Relaxed structures: Pm-3m Na3OCl(100) on P42/mnm SnO2(100)

3 cells of Na3OCl(100) on 4 of SnO2(100), with [011] along [001]; the film is strained by +2.2% and +1.1% in the plane and −0.5% along its normal. The learned potential PET-MAD placed the film on the substrate, for up to three pairs of terminations. DFT then relaxed up to 6 Å on each side of the interface, with the rest of the substrate held and the rest of the film rigid, and the same atoms of each slab alone.

The interface (15 Cl, 45 Na, 79 O and 32 Sn atoms), relaxed in r2SCAN+rVV10:
171
Lattice="-6.4097 0 0 -3.2048 -9.5039 0 0 0 53.76" pbc="T T F"
O -6.411 -7.779 6.867
O -3.206 -7.779 6.867
O -6.411 -3.027 6.867
O -3.206 -3.027 6.867
Sn -8.013 -7.183 7.902
Sn -4.808 -7.183 7.902
Sn -4.808 -2.431 7.902
Sn -1.603 -2.431 7.902
O -6.41 -6.079 8.761
O -3.205 -6.079 8.761
O -6.41 -1.327 8.761
O -3.205 -1.327 8.761
O -8.013 -8.531 9.419
O -4.809 -8.531 9.419
O -4.809 -3.779 9.419
O -1.604 -3.779 9.419
Sn -6.411 -9.499 10.303
Sn -3.206 -9.499 10.303
Sn -6.411 -4.747 10.303
Sn -3.206 -4.747 10.303
O -8.013 -5.681 11.211
O -4.809 -5.681 11.211
O -4.809 -0.93 11.211
O -1.604 -0.93 11.211
O -6.41 -8.053 11.762
O -3.205 -8.053 11.762
O -6.41 -3.301 11.762
O -3.205 -3.301 11.762
Sn -8.012 -7.128 12.675
Sn -4.807 -7.128 12.675
Sn -4.807 -2.376 12.675
Sn -1.602 -2.376 12.675
O -6.41 -6.204 13.599
O -3.205 -6.204 13.599
O -6.41 -1.452 13.599
O -3.205 -1.452 13.599
O -8.012 -8.58 14.128
O -4.807 -8.58 14.128
O -4.807 -3.828 14.128
O -1.602 -3.828 14.128
Sn -6.41 -4.752 15.051
Sn -3.205 -4.752 15.051
Sn -3.205 0 15.051
Sn 0 0 15.051
O -8.012 -5.676 15.975
O -4.807 -5.676 15.975
O -4.807 -0.923 15.975
O -1.602 -0.923 15.975
O -6.41 -8.052 16.504
O -3.205 -8.052 16.504
O -6.41 -3.3 16.504
O -3.205 -3.3 16.504
Sn -8.012 -7.128 17.427
Sn -4.807 -7.128 17.427
Sn -4.807 -2.376 17.427
Sn -1.602 -2.376 17.427
O -6.41 -6.204 18.351
O -3.205 -6.204 18.351
O -6.41 -1.452 18.351
O -3.205 -1.452 18.351
O -8.012 -8.58 18.88
O -4.807 -8.58 18.88
O -4.807 -3.828 18.88
O -1.602 -3.828 18.88
Sn -6.41 -4.752 19.803
Sn -3.205 -4.752 19.803
Sn -3.205 0 19.803
Sn 0 0 19.803
O -8.027 -5.717 20.643
O -4.792 -5.717 20.643
O -4.807 -0.95 20.709
O -1.603 -0.95 20.709
O -6.41 -8.094 21.273
O -3.205 -8.117 21.308
O -3.205 -3.351 21.337
O -6.41 -3.365 21.377
Sn -8.03 -7.113 22.124
Sn -4.79 -7.113 22.124
Sn -4.767 -2.342 22.234
Sn -1.644 -2.342 22.234
O -6.41 -6.07 22.763
O -3.204 -6.069 22.988
O -6.41 -1.369 22.991
O -3.206 -1.336 23.147
O -8.009 -8.348 23.754
O -4.811 -8.348 23.753
O -4.815 -3.62 23.902
O -1.595 -3.62 23.902
Sn -6.409 -4.883 24.302
Sn -3.206 -9.501 24.395
Sn -3.205 -4.914 24.742
Sn -6.411 -9.221 24.878
O -4.949 -5.852 25.23
O -7.868 -5.848 25.235
O -4.875 -0.715 25.464
O -1.537 -0.717 25.463
Na -4.874 -2.807 26.237
Na -1.538 -2.809 26.239
O -3.208 -4.241 26.655
O -6.412 -8.414 26.851
Na -7.894 -6.667 27.16
Na -4.946 -6.654 27.162
O -6.41 -2.025 27.553
Na -4.905 -0.439 27.64
Na -1.504 -0.434 27.637
Cl -3.213 -7.872 29.044
Na -3.211 -4.499 28.957
Na -6.411 -8.203 29.347
Cl -6.418 -5.403 29.364
Na -6.425 -2.592 29.493
Cl -3.204 -1.712 29.625
O -6.415 -8.226 31.566
Na -8.017 -6.642 31.566
Na -4.812 -6.642 31.566
O -3.21 -5.058 31.566
Na -4.813 -3.474 31.566
Na -1.608 -3.474 31.566
O -6.415 -1.89 31.566
Na -4.812 -0.306 31.566
Na -1.608 -0.306 31.566
Na -6.415 -8.226 33.772
Cl -3.21 -8.226 33.772
Cl -6.415 -5.058 33.772
Na -3.21 -5.058 33.772
Na -6.415 -1.89 33.772
Cl -3.21 -1.89 33.772
O -6.415 -8.226 35.978
Na -8.017 -6.642 35.978
Na -4.812 -6.642 35.978
O -3.21 -5.058 35.978
Na -4.813 -3.474 35.978
Na -1.608 -3.474 35.978
O -6.415 -1.89 35.978
Na -4.812 -0.306 35.978
Na -1.608 -0.306 35.978
Na -6.415 -8.226 38.183
Cl -3.21 -8.226 38.183
Cl -6.415 -5.058 38.183
Na -3.21 -5.058 38.183
Na -6.415 -1.89 38.183
Cl -3.21 -1.89 38.183
O -6.415 -8.226 40.389
Na -8.017 -6.642 40.389
Na -4.812 -6.642 40.389
O -3.21 -5.058 40.389
Na -4.813 -3.474 40.389
Na -1.608 -3.474 40.389
O -6.415 -1.89 40.389
Na -4.812 -0.306 40.389
Na -1.608 -0.306 40.389
Na -6.42 -8.235 42.589
Cl -3.208 -8.216 42.579
Na -3.215 -5.067 42.589
Cl -6.413 -5.048 42.579
Na -6.42 -1.899 42.589
Cl -3.208 -1.88 42.579
O -6.412 -8.229 44.796
Na -8.024 -6.654 44.769
Na -4.807 -6.647 44.775
O -3.207 -5.061 44.796
Na -4.819 -3.486 44.769
Na -1.602 -3.479 44.775
O -6.412 -1.893 44.796
Na -4.807 -0.311 44.775
Na -1.615 -0.318 44.769
Cl -3.209 -8.227 46.833
Cl -6.414 -5.059 46.833
Cl -3.209 -1.891 46.833
Na -6.411 -8.229 46.959
Na -3.207 -5.061 46.959
Na -6.411 -1.893 46.959

The strained slab of Pm-3m Na3OCl(100) alone (15 Cl, 45 Na and 15 O atoms), relaxed in r2SCAN+rVV10:
75
Lattice="-6.4097 0 0 -3.2048 -9.5039 0 0 0 33.6" pbc="T T F"
O -6.416 -8.228 6.916
Na -8.017 -6.644 6.893
Na -4.81 -6.644 6.89
O -3.211 -5.06 6.916
Na -4.813 -3.476 6.893
Na -1.605 -3.476 6.89
O -6.416 -1.892 6.916
Na -4.81 -0.308 6.89
Na -1.608 -0.308 6.893
Na -6.416 -8.229 9.115
Cl -3.211 -8.225 9.068
Cl -6.416 -5.057 9.068
Na -3.211 -5.061 9.115
Na -6.416 -1.893 9.115
Cl -3.211 -1.889 9.068
O -6.415 -8.227 11.317
Na -8.018 -6.644 11.317
Na -4.813 -6.644 11.317
O -3.211 -5.059 11.317
Na -4.813 -3.475 11.317
Na -1.608 -3.475 11.317
O -6.415 -1.891 11.317
Na -4.813 -0.308 11.317
Na -1.608 -0.308 11.317
Na -6.415 -8.227 13.523
Cl -3.211 -8.227 13.523
Cl -6.415 -5.059 13.523
Na -3.211 -5.059 13.523
Na -6.415 -1.891 13.523
Cl -3.211 -1.891 13.523
O -6.415 -8.227 15.728
Na -8.018 -6.644 15.728
Na -4.813 -6.644 15.728
O -3.211 -5.059 15.728
Na -4.813 -3.475 15.728
Na -1.608 -3.475 15.728
O -6.415 -1.891 15.728
Na -4.813 -0.308 15.728
Na -1.608 -0.308 15.728
Na -6.415 -8.227 17.934
Cl -3.211 -8.227 17.934
Cl -6.415 -5.059 17.934
Na -3.211 -5.059 17.934
Na -6.415 -1.891 17.934
Cl -3.211 -1.891 17.934
O -6.415 -8.227 20.14
Na -8.018 -6.644 20.14
Na -4.813 -6.644 20.14
O -3.211 -5.059 20.14
Na -4.813 -3.475 20.14
Na -1.608 -3.475 20.14
O -6.415 -1.891 20.14
Na -4.813 -0.308 20.14
Na -1.608 -0.308 20.14
Na -6.42 -8.237 22.34
Cl -3.209 -8.217 22.33
Na -3.216 -5.069 22.34
Cl -6.414 -5.049 22.33
Na -6.42 -1.901 22.34
Cl -3.209 -1.881 22.33
O -6.412 -8.23 24.547
Na -8.025 -6.655 24.52
Na -4.808 -6.648 24.525
O -3.207 -5.062 24.547
Na -4.82 -3.487 24.52
Na -1.603 -3.48 24.525
O -6.412 -1.894 24.547
Na -4.808 -0.312 24.525
Na -1.615 -0.319 24.52
Cl -3.21 -8.228 26.584
Cl -6.415 -5.06 26.584
Cl -3.21 -1.892 26.584
Na -6.412 -8.23 26.71
Na -3.207 -5.062 26.71
Na -6.412 -1.895 26.71

The interface (15 Cl, 45 Na, 79 O and 32 Sn atoms), relaxed in r2SCAN+rVV10:
171
Lattice="-6.4097 0 0 -3.2048 -9.5039 0 0 0 56" pbc="T T F"
O -6.411 -7.779 7.52
O -3.206 -7.779 7.52
O -6.411 -3.027 7.52
O -3.206 -3.027 7.52
Sn -8.013 -7.183 8.555
Sn -4.808 -7.183 8.555
Sn -4.808 -2.431 8.555
Sn -1.603 -2.431 8.555
O -6.41 -6.079 9.414
O -3.205 -6.079 9.414
O -6.41 -1.327 9.414
O -3.205 -1.327 9.414
O -8.013 -8.531 10.072
O -4.809 -8.531 10.072
O -4.809 -3.779 10.072
O -1.604 -3.779 10.072
Sn -6.411 -9.499 10.957
Sn -3.206 -9.499 10.957
Sn -6.411 -4.747 10.957
Sn -3.206 -4.747 10.957
O -8.013 -5.681 11.864
O -4.809 -5.681 11.864
O -4.809 -0.93 11.864
O -1.604 -0.93 11.864
O -6.41 -8.053 12.416
O -3.205 -8.053 12.416
O -6.41 -3.301 12.416
O -3.205 -3.301 12.416
Sn -8.012 -7.128 13.328
Sn -4.807 -7.128 13.328
Sn -4.807 -2.376 13.328
Sn -1.602 -2.376 13.328
O -6.41 -6.204 14.252
O -3.205 -6.204 14.252
O -6.41 -1.452 14.252
O -3.205 -1.452 14.252
O -8.012 -8.58 14.781
O -4.807 -8.58 14.781
O -4.807 -3.828 14.781
O -1.602 -3.828 14.781
Sn -6.41 -4.752 15.704
Sn -3.205 -4.752 15.704
Sn -3.205 0 15.704
Sn 0 0 15.704
O -8.012 -5.676 16.628
O -4.807 -5.676 16.628
O -4.807 -0.923 16.628
O -1.602 -0.923 16.628
O -6.41 -8.052 17.157
O -3.205 -8.052 17.157
O -6.41 -3.3 17.157
O -3.205 -3.3 17.157
Sn -8.012 -7.128 18.08
Sn -4.807 -7.128 18.08
Sn -4.807 -2.376 18.08
Sn -1.602 -2.376 18.08
O -6.41 -6.204 19.004
O -3.205 -6.204 19.004
O -6.41 -1.452 19.004
O -3.205 -1.452 19.004
O -8.012 -8.58 19.533
O -4.807 -8.58 19.533
O -4.807 -3.828 19.533
O -1.602 -3.828 19.533
Sn -6.41 -4.752 20.456
Sn -3.205 -4.752 20.456
Sn -3.205 0 20.456
Sn 0 0 20.456
O -8.014 -5.672 21.387
O -4.807 -5.668 21.399
O -4.805 -0.918 21.384
O -1.604 -0.923 21.381
O -6.407 -8.056 21.933
O -3.21 -8.066 21.948
O -6.402 -3.315 21.927
O -3.213 -3.313 21.927
Sn -8.009 -7.125 22.829
Sn -4.816 -7.114 22.846
Sn -4.805 -2.375 22.824
Sn -1.602 -2.377 22.815
O -6.403 -1.417 23.717
O -3.206 -1.423 23.743
O -6.429 -6.155 23.775
O -3.195 -6.179 23.77
O -1.615 -3.743 24.32
O -7.988 -8.462 24.39
O -4.817 -8.442 24.395
O -4.815 -3.678 24.431
Sn -6.429 -4.762 25.249
Sn -3.227 -4.799 25.229
Sn -6.397 -0.036 25.179
Sn -3.186 -0.086 25.252
O -1.548 -0.714 26.23
O -4.834 -5.5 26.261
O -4.822 -0.644 26.307
O -8.042 -5.134 26.434
Na -5.277 -6.512 28.461
Na -5.364 -0.927 28.535
Na -2.131 -4.012 28.595
Cl -2.496 -7.006 28.91
Cl -5.683 -3.748 28.917
Cl -2.534 -0.841 29.086
Na -4.052 -8.652 30.549
Na -7.22 -8.555 30.581
O -5.576 -6.988 30.746
Na -0.831 -2.229 30.803
O -5.606 -0.676 30.8
Na -3.923 -5.479 30.919
Na -7.169 -5.444 30.852
O -2.369 -3.887 30.854
Na -4.015 -2.319 30.852
Na -5.58 -7.126 32.995
Na -5.59 -0.571 33.008
Cl -8.755 -6.99 33.145
Cl -5.563 -3.85 33.113
Na -2.331 -3.825 33.05
Cl -2.351 -0.674 33.18
Na -7.164 -8.589 35.239
Na -3.959 -8.589 35.239
O -5.561 -7.005 35.239
Na -7.164 -5.421 35.239
Na -3.959 -5.421 35.239
O -2.356 -3.837 35.239
Na -7.164 -2.253 35.239
Na -3.959 -2.253 35.239
O -5.561 -0.669 35.239
Cl -8.766 -7.005 37.445
Na -5.561 -7.005 37.445
Cl -5.561 -3.837 37.445
Na -2.356 -3.837 37.445
Na -5.561 -0.669 37.445
Cl -2.356 -0.669 37.445
Na -7.164 -8.589 39.651
Na -3.959 -8.589 39.651
O -5.561 -7.005 39.651
Na -7.164 -5.421 39.651
Na -3.959 -5.421 39.651
O -2.356 -3.837 39.651
Na -7.164 -2.253 39.651
Na -3.959 -2.253 39.651
O -5.561 -0.669 39.651
Cl -8.766 -7.005 41.856
Na -5.561 -7.005 41.856
Cl -5.561 -3.837 41.856
Na -2.356 -3.837 41.856
Na -5.561 -0.669 41.856
Cl -2.356 -0.669 41.856
Na -7.164 -8.589 44.062
Na -3.959 -8.589 44.062
O -5.561 -7.005 44.062
Na -7.164 -5.421 44.062
Na -3.959 -5.421 44.062
O -2.356 -3.837 44.062
Na -7.164 -2.253 44.062
Na -3.959 -2.253 44.062
O -5.561 -0.669 44.062
Na -5.569 -7.011 46.265
Cl -2.361 -7.001 46.312
Cl -5.566 -3.833 46.312
Na -2.364 -3.844 46.265
Na -5.569 -0.675 46.265
Cl -2.361 -0.665 46.312
Na -7.162 -8.594 48.487
Na -3.958 -8.592 48.486
O -5.563 -7.007 48.462
Na -7.163 -5.424 48.486
Na -3.957 -5.426 48.487
O -2.358 -3.839 48.462
Na -7.162 -2.258 48.487
Na -3.958 -2.256 48.486
O -5.563 -0.671 48.462

The strained slab of Pm-3m Na3OCl(100) alone (15 Cl, 45 Na and 15 O atoms), relaxed in r2SCAN+rVV10:
75
Lattice="-6.4097 0 0 -3.2048 -9.5039 0 0 0 33.6" pbc="T T F"
Na -5.435 -6.977 6.928
Na -2.123 -4.156 6.857
Na -5.848 -0.308 6.859
Cl -2.436 -6.979 6.97
Cl -5.673 -4.005 6.988
Cl -2.26 -0.458 6.984
Na -3.964 -2.227 8.771
Na -7.143 -8.583 9.034
O -2.369 -3.813 9.008
Na -0.755 -2.234 8.988
O -5.562 -0.644 9.006
O -5.567 -6.983 9.106
Na -3.995 -5.371 9.118
Na -7.161 -5.401 9.19
Na -3.974 -8.568 9.254
Na -2.432 -3.709 11.236
Na -5.459 -0.753 11.233
Cl -8.758 -6.976 11.275
Na -5.621 -6.995 11.288
Cl -5.565 -3.803 11.278
Cl -2.38 -0.645 11.285
Na -7.172 -8.564 13.46
Na -3.967 -8.564 13.46
O -5.57 -6.98 13.46
Na -7.172 -5.396 13.46
Na -3.967 -5.396 13.46
O -2.365 -3.812 13.46
Na -3.967 -2.228 13.46
Na -0.763 -2.228 13.46
O -5.57 -0.644 13.46
Na -5.57 -6.98 15.666
Cl -2.365 -6.98 15.666
Cl -5.57 -3.812 15.666
Na -2.365 -3.812 15.666
Na -5.57 -0.644 15.666
Cl -2.365 -0.644 15.666
Na -7.172 -8.564 17.871
Na -3.967 -8.564 17.871
O -5.57 -6.98 17.871
Na -7.172 -5.396 17.871
Na -3.967 -5.396 17.871
O -2.365 -3.812 17.871
Na -3.967 -2.228 17.871
Na -0.763 -2.228 17.871
O -5.57 -0.644 17.871
Na -5.57 -6.98 20.077
Cl -2.365 -6.98 20.077
Cl -5.57 -3.812 20.077
Na -2.365 -3.812 20.077
Na -5.57 -0.644 20.077
Cl -2.365 -0.644 20.077
Na -7.172 -8.564 22.283
Na -3.967 -8.564 22.283
O -5.57 -6.98 22.283
Na -7.172 -5.396 22.283
Na -3.967 -5.396 22.283
O -2.365 -3.812 22.283
Na -3.967 -2.228 22.283
Na -0.763 -2.228 22.283
O -5.57 -0.644 22.283
Na -5.578 -6.987 24.486
Cl -2.37 -6.976 24.532
Cl -5.575 -3.808 24.532
Na -2.373 -3.819 24.486
Na -5.577 -0.651 24.486
Cl -2.37 -0.64 24.532
Na -7.17 -8.569 26.707
Na -3.967 -8.567 26.707
O -5.572 -6.982 26.683
Na -7.172 -5.399 26.707
Na -3.965 -5.401 26.707
O -2.367 -3.814 26.683
Na -3.967 -2.231 26.707
Na -0.761 -2.233 26.707
O -5.572 -0.646 26.683
